Relaxed structures: amorphous Hf36La26Si26Ti12 oxide

A learned potential made each cell by melting and quenching, and DFT then relaxed it at 0 K.

A cell of the glass, with its volume free (Hf13La10O67Si9Ti4), relaxed in r2SCAN+rVV10:
103
Lattice="11.2705 0 0 0 11.2705 0 0 0 11.2705" pbc="T T T"
O 4.254 5.918 0.058
O 7.796 5.964 0.062
O 3.191 9.778 0.123
Si 4.97 1.586 0.195
O 7.759 3.064 0.481
O 8.137 10.018 0.476
O 10.242 3.967 0.59
Hf 1.976 11.243 0.626
O 10.538 7.276 0.841
Hf 10.142 10.827 0.81
O 0.354 1.347 0.924
Hf 5.672 6.733 1.293
O 0.585 10.007 1.439
O 5.309 2.313 1.577
O 9.284 1.132 1.934
Si 7.904 9.486 2.022
Hf 10.608 2.647 2.1
La 1.096 7.651 2.144
O 7.33 7.99 2.12
La 4.744 9.923 2.099
Hf 6.922 3.291 2.247
O 6.441 5.188 2.316
O 4.351 7.741 2.329
O 2.96 0.222 2.371
La 9.151 6.296 2.426
O 9.359 9.911 2.61
O 0.63 5.385 2.781
O 6.963 10.538 2.853
O 1.217 2.85 3.022
O 9.013 3.899 3.158
O 7.24 1.982 3.709
O 10.648 7.562 3.702
Hf 8.537 0.4 3.797
Hf 2.3 1.374 3.874
O 10.053 1.939 4.242
Ti 1.151 4.487 4.195
O 1 0.015 4.288
O 4.092 0.934 4.739
Si 9.527 3.424 4.691
O 8.204 6.384 4.706
O 2.431 5.346 5.035
O 10.739 4.448 5.107
O 6.249 4.506 5.194
O 9.748 10.477 5.168
O 5.068 9.763 5.419
O 1.808 2.595 5.537
O 7.615 0.38 5.646
Si 7.025 5.834 5.663
Ti 0.189 10.635 5.717
La 9.952 7.621 5.786
La 6.345 2.372 5.928
O 5.74 6.847 5.851
O 1.1 8.971 5.897
Si 4.353 11.112 5.907
O 8.679 3.428 6.062
O 7.589 8.808 6.689
O 2.966 10.593 6.667
La 3.834 5.491 6.908
Hf 5.638 8.508 6.945
O 0.705 0.661 7.003
Si 1.265 2.258 7.022
Si 2.258 9.13 7.038
Hf 8.479 10.537 7.008
O 5.073 0.664 7.087
O 3.431 8.022 7.116
O 7.849 5.758 7.176
O 10.811 6.192 7.373
O 10.322 9.639 7.452
O 0.111 3.259 7.599
Hf 9.754 4.558 7.567
O 5.079 3.699 7.745
O 9.68 0.896 7.767
O 2.38 2.308 8.188
O 7.159 2.289 8.3
O 5.571 6.99 8.464
O 1.623 9.35 8.527
O 5.242 9.647 8.728
Hf 11.125 10.835 8.912
O 7.716 11.042 8.863
La 3.685 0.504 8.952
Si 6.042 3.282 8.953
Ti 8.694 1.476 9.094
O 2.913 5.746 9.074
Hf 7.365 6.447 9.185
O 9.427 3.24 9.321
O 9.328 5.629 9.351
O 7.996 8.293 9.493
O 6.848 4.485 9.629
La 3.723 8.072 9.837
O 1.386 0.426 9.893
La 10.889 7.38 9.92
O 5.257 2.404 10.067
La 0.679 2.807 10.123
Hf 6.791 9.755 10.164
O 9.924 0.761 10.308
O 10.631 9.63 10.372
Si 2.76 5.532 10.699
Ti 8.656 4.347 10.828
O 2.086 4.16 11.123
O 1.833 6.868 11.089
O 5.655 0.103 11.224
O 3.37 1.388 11.241
O 5.714 8.388 11.254

A cell of the glass, with its volume free (Hf12La8O64Si9Ti5), relaxed in r2SCAN+rVV10:
98
Lattice="10.8345 0 0 0 10.8345 0 0 0 10.8345" pbc="T T T"
O 2.216 0.802 0.045
O 7.811 1.211 0.042
O 2.503 4.939 0.137
O 8.586 4.267 0.376
La 10.36 8.68 0.532
Hf 6.537 4.87 0.65
Hf 3.093 9.817 0.985
Hf 4.987 2.104 1.052
O 0.256 3.85 1.173
O 8.493 9.995 1.23
O 4.735 5.769 1.305
Si 9.498 3.664 1.557
Si 3.316 5.012 1.613
Si 8.067 0.684 1.727
O 3.539 3.398 1.804
O 7.328 6.305 1.809
O 6.341 0.696 1.86
O 9.163 2.093 1.935
O 6.351 3.346 1.967
O 3.73 0.726 2.084
O 10.299 7.06 2.112
O 1.747 8.856 2.104
O 4.842 9.172 2.167
La 1.517 1.828 2.279
O 2.325 6.055 2.379
O 9.241 4.466 2.921
Ti 8.92 6.463 3.113
La 5.66 7.131 3.336
O 8.156 0.467 3.427
Hf 1.239 7.358 3.522
O 7.973 7.999 3.507
Hf 5.064 10.739 3.536
O 1.772 3.387 3.717
La 7.555 3.017 3.953
O 0.873 0.775 4.147
O 10.372 9.255 4.102
O 4.003 5.118 4.233
O 7.392 5.385 4.47
O 10.194 6.636 4.503
Si 2.603 4.352 4.63
O 6.081 9.308 4.597
Hf 8.315 9.65 4.592
O 5.739 1.584 4.678
O 3.502 10.679 4.665
O 1.539 5.633 4.932
O 2.573 8.062 4.857
Si 0.17 10.479 4.953
O 9.722 0.16 5.845
O 6.146 6.995 5.991
O 2.832 3.766 6.144
Si 7.109 5.664 6.055
O 7.905 2.362 6.17
Hf 10.66 5.647 6.171
O 1.065 9.782 6.176
La 3.589 6.375 6.339
O 8.162 8.438 6.293
O 7.235 10.634 6.258
Ti 6.303 1.333 6.405
Hf 3.183 9.834 6.376
O 10.585 3.583 6.518
Ti 6.244 8.92 6.608
O 6.097 4.58 6.726
O 8.57 5.614 6.824
O 4.499 8.479 6.933
O 4.816 0.195 7.007
Hf 9.635 1.859 7.102
O 10.419 7.581 7.145
Si 0.71 8.693 7.397
O 1.238 5.485 7.578
Hf 1.594 3.428 7.746
O 2.175 8.15 7.684
O 0.676 1.557 7.96
O 5.811 2.164 8.057
Hf 8.795 9.081 8.072
O 2.722 0.013 8.24
O 6.749 9.121 8.411
O 8.705 0.287 8.496
O 4 5.622 8.515
O 10.823 9.63 8.506
Ti 4.245 1.131 8.616
O 3.374 2.761 8.605
Hf 5.31 4.137 8.551
O 9.041 2.677 8.911
La 9.117 5.403 9.173
Ti 1.221 0.231 9.488
O 0.609 3.834 9.494
O 6.786 5.282 9.483
O 8.817 7.904 9.666
Si 8.996 1.287 9.777
La 2.763 7.122 9.752
O 4.889 0.633 10.296
O 10.413 0.751 10.419
O 1.605 9.314 10.358
O 5.279 3.475 10.475
O 0.303 6.228 10.477
O 4.205 8.671 10.565
Si 0.902 4.745 10.766
La 6.359 9.547 10.753

A cell of the glass, with its volume free (Hf13La10O67Si9Ti4), relaxed in r2SCAN+rVV10:
103
Lattice="11.2087 0 0 0 11.2087 0 0 0 11.2087" pbc="T T T"
O 1.783 7.005 0.082
O 5.844 7.53 0.428
O 2.583 2.443 0.527
O 7.669 5.442 0.64
Hf 7.009 0.961 0.758
La 4.808 4.045 0.85
O 2.343 10.723 0.921
O 5.107 1.503 1.06
O 0.62 4.62 1.221
O 9.213 9.405 1.239
O 6.662 10.285 1.205
La 9.873 3.392 1.275
Si 10.067 10.776 1.26
O 8.974 0.821 1.369
Si 2.255 6.91 1.627
O 3.584 7.916 1.755
Hf 3.234 1.07 1.907
O 2.879 5.414 1.915
Si 5.162 7.467 1.908
O 0.776 2.381 2.455
O 5.444 6 2.513
O 11.084 10.756 2.511
O 6.472 3.562 2.597
Ti 1.787 3.924 2.582
Hf 7.533 5.35 2.648
O 1.198 7.457 2.726
Hf 7.75 9.204 2.686
O 4.29 10.744 2.789
O 3.412 2.975 2.905
O 9.476 5.029 2.907
O 5.754 8.509 2.993
O 7.96 7.263 3.104
O 9.779 2.373 3.501
O 2.242 0.769 3.758
Hf 0.107 0.972 3.814
La 2.455 9.332 3.756
O 7.058 10.552 4.116
La 10.228 6.997 4.163
O 9.227 9.173 4.193
Ti 5.218 10.94 4.302
O 1.617 4.27 4.433
O 7.309 1.914 4.55
Hf 5.87 3.316 4.597
O 3.453 7.086 4.581
O 4.713 1.514 4.744
O 7.025 5.088 4.713
Si 8.854 2.107 4.799
Hf 2.876 2.434 5.024
La 5.717 7.162 5.073
O 0.557 10.349 5.102
O 9.571 0.675 5.197
O 4.303 9.761 5.221
O 4.058 4.159 5.335
Ti 2.471 5.884 5.457
Hf 8.44 10.213 5.708
O 0.948 1.611 5.753
O 1.025 6.996 5.757
O 9.153 3.207 5.953
O 8.79 6.599 6.087
O 6.924 8.861 6.172
Si 0.847 0.036 6.407
O 6.378 3.518 6.559
Hf 7.977 4.788 6.68
O 3.209 2.086 6.965
O 2.184 10.634 7.082
O 3.08 6.042 7.175
O 9.365 9.159 7.235
O 6.514 6.202 7.32
O 7.808 0.135 7.451
Hf 7.886 7.778 7.533
O 10.963 0.304 7.565
La 10.901 2.728 7.687
O 9.923 4.853 7.685
La 1.681 8.057 7.909
La 4.656 4.213 7.965
Hf 3.399 0.567 8.287
O 5.292 11.114 8.309
Si 6.725 0.609 8.524
O 6.574 2.201 8.768
O 7.734 4.464 8.952
Si 10.089 5.729 9.032
O 0.405 6.37 8.954
O 9.204 2.112 9.147
O 8.915 6.839 9.18
La 9.65 10.528 9.161
O 6.78 8.2 9.258
O 3.89 2.273 9.409
O 0.56 9.376 9.39
Si 7.857 2.945 9.511
O 1.035 3.294 9.52
O 3.181 9.921 9.531
O 1.853 0.971 9.633
O 5.418 5.174 10.043
O 7.178 0.08 10.054
Si 2.472 2.724 10.137
Hf 7.006 6.258 10.199
O 2.954 4.413 10.291
O 10.249 4.845 10.384
La 5.373 9.527 10.481
Ti 1.594 10.539 10.469
Hf 1.133 5.231 10.586
O 7.589 2.78 11.111
O 10.928 11.074 11.122

A cell of the glass, with its volume free (Hf13La8O64Si9Ti4), relaxed in r2SCAN+rVV10:
98
Lattice="10.9735 0 0 0 10.9735 0 0 0 10.9735" pbc="T T T"
O 7.318 7.235 0.018
O 1.459 5.897 0.096
Ti 5.442 7.545 0.298
O 9.836 6.662 0.441
O 7.708 2.796 0.542
O 7.584 0.002 0.686
O 3.407 7.521 0.764
O 0.744 1.683 0.904
O 0.687 9.217 1.019
O 4.5 3.247 1.05
O 5.578 5.726 1.084
Si 2.361 6.44 1.341
La 8.79 8.789 1.315
Si 7.756 1.455 1.446
O 10.291 4.028 1.378
Hf 5.574 10.562 1.418
Hf 1.751 0.009 1.538
La 8.004 5.12 1.635
O 3.633 0.414 1.729
Si 4.614 4.679 1.828
O 6.321 8.64 1.762
O 3.109 5.201 2.018
O 6.371 1.374 2.327
O 9.105 1.507 2.388
O 1.34 7.034 2.484
Hf 10.927 2.562 2.607
Si 0.804 8.562 2.551
O 2.129 2.758 3.092
O 2.018 9.499 3.099
O 0.383 0.608 3.212
O 7.935 6.967 3.186
O 10.36 8.869 3.207
O 5.248 4.346 3.283
O 5.089 10.044 3.35
O 8.058 10.016 3.332
La 4.41 1.912 3.438
Hf 6.632 8.713 3.872
O 8.426 4.396 3.964
Hf 9.62 10.962 4.084
O 4.97 7.289 4.154
O 0.277 3.712 4.362
Si 1.905 3.622 4.467
O 2.953 4.794 4.743
La 3.556 9.121 4.835
Ti 8.219 6.123 4.866
Hf 4.845 5.547 5.036
O 9.121 1.728 5.104
O 5.767 2.362 5.235
O 3.841 0.482 5.344
Hf 7.614 3.122 5.516
O 7.46 7.797 5.503
O 6.731 5.122 5.594
O 6.398 10.152 5.572
O 10.233 10.009 5.7
O 2.165 2.62 5.792
O 9.718 6.25 5.919
O 1.809 10.16 6.248
O 0.784 7.786 6.464
Hf 5.597 0.721 6.579
Ti 2.479 0.932 6.591
Si 0.415 9.383 6.584
La 10.649 2.976 6.709
O 4.859 8.19 6.733
O 0.869 5.035 6.873
Si 10.968 6.389 6.942
O 4.333 5.601 7.006
O 8.634 3.784 7.108
Hf 6.839 8.845 7.172
O 7.043 1.841 7.288
O 3.822 1.099 7.818
O 1.127 1.362 7.798
O 8.372 10.025 7.875
La 2.831 4.256 8.122
Ti 4.071 7.24 8.112
O 7.445 7.21 8.094
O 0.053 9.623 8.155
O 5.661 10.317 8.15
O 10.554 6.623 8.54
O 2.502 6.43 8.667
O 3.159 8.933 8.651
Si 9.595 10.141 8.885
La 7.386 3.117 9.143
O 0.246 3.45 9.352
O 5.056 3.565 9.415
Hf 4.088 10.553 9.39
O 10.02 0.595 9.541
Hf 8.671 6.935 9.524
O 5.136 7.094 9.539
Hf 0.883 1.559 9.831
La 1.309 8.168 9.808
O 8.727 4.921 9.946
O 2.751 2.614 10.04
O 9.465 8.904 9.961
O 2.101 10.87 10.369
O 4.986 1.123 10.544
Si 4.317 2.615 10.508
Hf 10.699 4.932 10.67
O 4.964 9.436 10.804

A cell of the glass, with its volume free (Hf12La10O65Si9Ti4), relaxed in r2SCAN+rVV10:
100
Lattice="11.1139 0 0 0 11.1139 0 0 0 11.1139" pbc="T T T"
Hf 5.607 7.28 0.154
La 2.058 6.837 0.369
O 10.245 2.696 0.457
La 1.555 3.096 0.619
O 7.286 2.883 0.83
O 5.052 1.504 0.938
O 7.089 8.759 0.873
O 4.316 8.489 0.956
O 7.465 0.233 1.377
O 6.104 5.795 1.379
Si 6.592 1.629 1.524
O 2.646 0.962 1.658
O 3.609 4.127 1.781
La 9.106 4.277 1.8
O 10.989 7.246 1.818
O 0.948 4.861 1.879
O 2.076 9.199 1.854
O 10.67 0.357 2.005
O 8.419 6.627 2.354
Si 9.624 7.668 2.549
O 5.106 10.464 2.55
O 9.111 9.207 2.609
O 3.014 6.685 2.671
Hf 7.001 9.704 2.709
Hf 1.319 10.775 2.731
Ti 4.182 1.08 2.852
Hf 3.784 8.785 2.967
O 6.172 1.769 3.094
Si 3.467 5.115 3.052
Si 10.31 1.276 3.28
Hf 6.665 6.129 3.331
O 5.786 8.103 3.321
O 9.166 2.382 3.378
Hf 0.648 6.033 3.494
O 7.308 4.262 3.596
O 0.694 1.691 3.82
O 3.107 10.765 3.791
O 10.297 4.849 3.872
O 4.858 5.152 3.934
O 10.138 7.518 4.137
O 4.024 2.266 4.237
O 2.331 4.803 4.196
O 0.61 9.854 4.401
O 9.67 0.353 4.528
Hf 5.85 3.276 4.582
O 7.512 9.69 4.648
Hf 9.722 9.453 4.776
O 7.353 6.961 5.035
O 3.763 8.226 4.951
La 0.935 3.404 5.548
Hf 8.755 1.836 5.612
O 0.689 6.091 5.616
Hf 5.892 8.41 5.609
O 6.812 1.891 5.684
La 9.362 5.894 5.939
La 2.639 10.507 6.034
O 9.827 3.357 6.159
O 6.463 4.46 6.172
O 4.941 10.231 6.155
La 2.782 6.535 6.487
O 9.785 8.875 6.631
O 5.327 6.802 6.872
O 8.718 0.509 7.116
O 2.142 1.913 7.202
O 6.961 8.996 7.238
Si 5.698 5.251 7.35
O 0.385 0.116 7.401
O 4.144 4.67 7.416
O 2.215 8.721 7.363
La 6.271 0.354 7.494
O 1.598 4.433 7.728
O 4.803 2.094 8.006
O 8.111 6.646 7.954
Hf 9.87 10.169 8.12
Ti 3.393 3.107 8.19
O 10.226 5.276 8.348
Si 1.297 1.054 8.358
Si 7.422 8.02 8.433
O 1.323 6.818 8.699
O 6.391 4.913 8.808
Si 0.675 5.272 8.787
Si 1.535 8.474 8.812
O 8.616 3.129 9.13
Ti 8.398 5.019 9.121
O 2.421 0.281 9.196
O 8.492 9.002 9.247
O 0.144 9.175 9.151
O 0.365 2.006 9.292
O 6.24 7.836 9.495
O 9.161 0.278 9.916
O 6.027 10.796 9.888
Ti 9.744 2.059 10.001
O 3.249 3.183 9.972
O 2.566 8.681 10.031
O 0.935 4.928 10.331
O 4.143 6.069 10.662
Hf 7.646 10.204 10.707
O 8.439 5.443 10.75
La 3.747 10.606 10.908
La 5.25 4.008 10.999

A cell of the glass, with its volume free (Hf13La8O64Si9Ti4), relaxed in r2SCAN+rVV10:
98
Lattice="10.8707 0 0 0 10.8707 0 0 0 10.8707" pbc="T T T"
O 9.793 4.01 0.092
Hf 1.008 6.908 0.181
O 4.926 2.728 0.298
Si 7.608 10.344 0.37
O 5.878 10.085 0.488
O 7.124 1.192 0.577
Hf 0.883 1.281 0.801
O 1.674 3.144 0.818
Hf 2.126 9.557 1.329
O 2.822 0.672 1.478
O 4.319 6.493 1.526
O 9.857 1.805 1.632
O 6.779 7.725 1.552
O 0.588 5.61 1.695
O 8.437 9.898 1.724
O 0.814 8.097 1.884
O 0.499 10.633 2.086
La 3.654 2.868 2.358
O 8.121 4.944 2.466
La 9.067 7.656 2.598
La 10.266 4.048 2.65
O 3.419 8.838 2.724
Hf 9.459 0.176 3.05
Hf 5.409 7.622 2.974
O 6.228 3.092 3.334
O 1.476 2.799 3.409
O 4.778 1.01 3.641
Si 7.094 4.476 3.586
O 7.688 0.946 3.684
O 5.857 5.564 3.698
La 1.77 6.735 3.7
O 5.603 9.399 3.87
O 3.451 4.651 4.044
Si 6.269 1.58 4.07
O 9.781 9.388 4.123
O 10.32 6.291 4.215
Hf 3.724 10.112 4.319
O 10.66 1.13 4.442
O 7.345 7.673 4.382
Si 1.192 1.896 4.698
O 4.202 7.075 4.701
Si 4.586 5.484 4.826
O 2.338 0.763 5.042
O 7.909 4.38 4.997
O 2.151 8.789 5.182
Ti 6.405 8.974 5.648
O 6.136 1.784 5.681
O 0.82 2.897 5.988
La 8.785 6.413 6.015
La 0.137 10.089 5.998
O 2.053 5.869 6.121
O 4.618 9.846 6.088
O 5.211 5.147 6.273
O 7.542 10.061 6.38
O 3.454 3.214 6.586
Ti 2.048 4.14 6.799
O 9.559 0.956 6.857
O 6.444 7.653 6.925
La 7.37 3.201 7.027
Hf 2.43 7.745 6.952
La 4.326 1.144 7.111
O 0.434 7.682 7.269
O 9.633 4.129 7.684
O 1.3 0.863 7.891
Hf 10.601 2.324 7.893
Hf 5.539 6.276 7.99
O 9.734 9.477 7.96
O 7.266 5.238 8.111
O 2.256 9.413 8.062
Hf 8.265 10.84 8.216
O 3.648 6.895 8.266
O 9.107 6.961 8.309
O 1.436 3.693 8.498
Si 10.273 8.06 8.517
O 6.301 0.211 8.716
O 8.567 2.029 8.712
O 5.549 2.637 8.71
Si 2.048 10.74 8.94
O 3.529 0.493 9.318
Hf 8.877 5.23 9.466
O 4.927 4.999 9.715
O 0.067 5.672 9.701
O 0.023 2.118 9.946
Si 5.688 3.615 10.01
O 5.706 7.304 9.954
O 10.825 8.231 9.998
O 7.734 8.968 10.224
O 8.872 0.142 10.252
O 7.303 3.775 10.338
Ti 0.874 4.06 10.26
Hf 5.285 0.772 10.352
O 1.344 10.567 10.396
O 2.42 5.457 10.569
Hf 8.717 2.208 10.733
Ti 3.943 6.534 10.659
O 8.222 6.504 10.836
Si 7.052 7.623 10.805
O 2.742 8.054 10.869
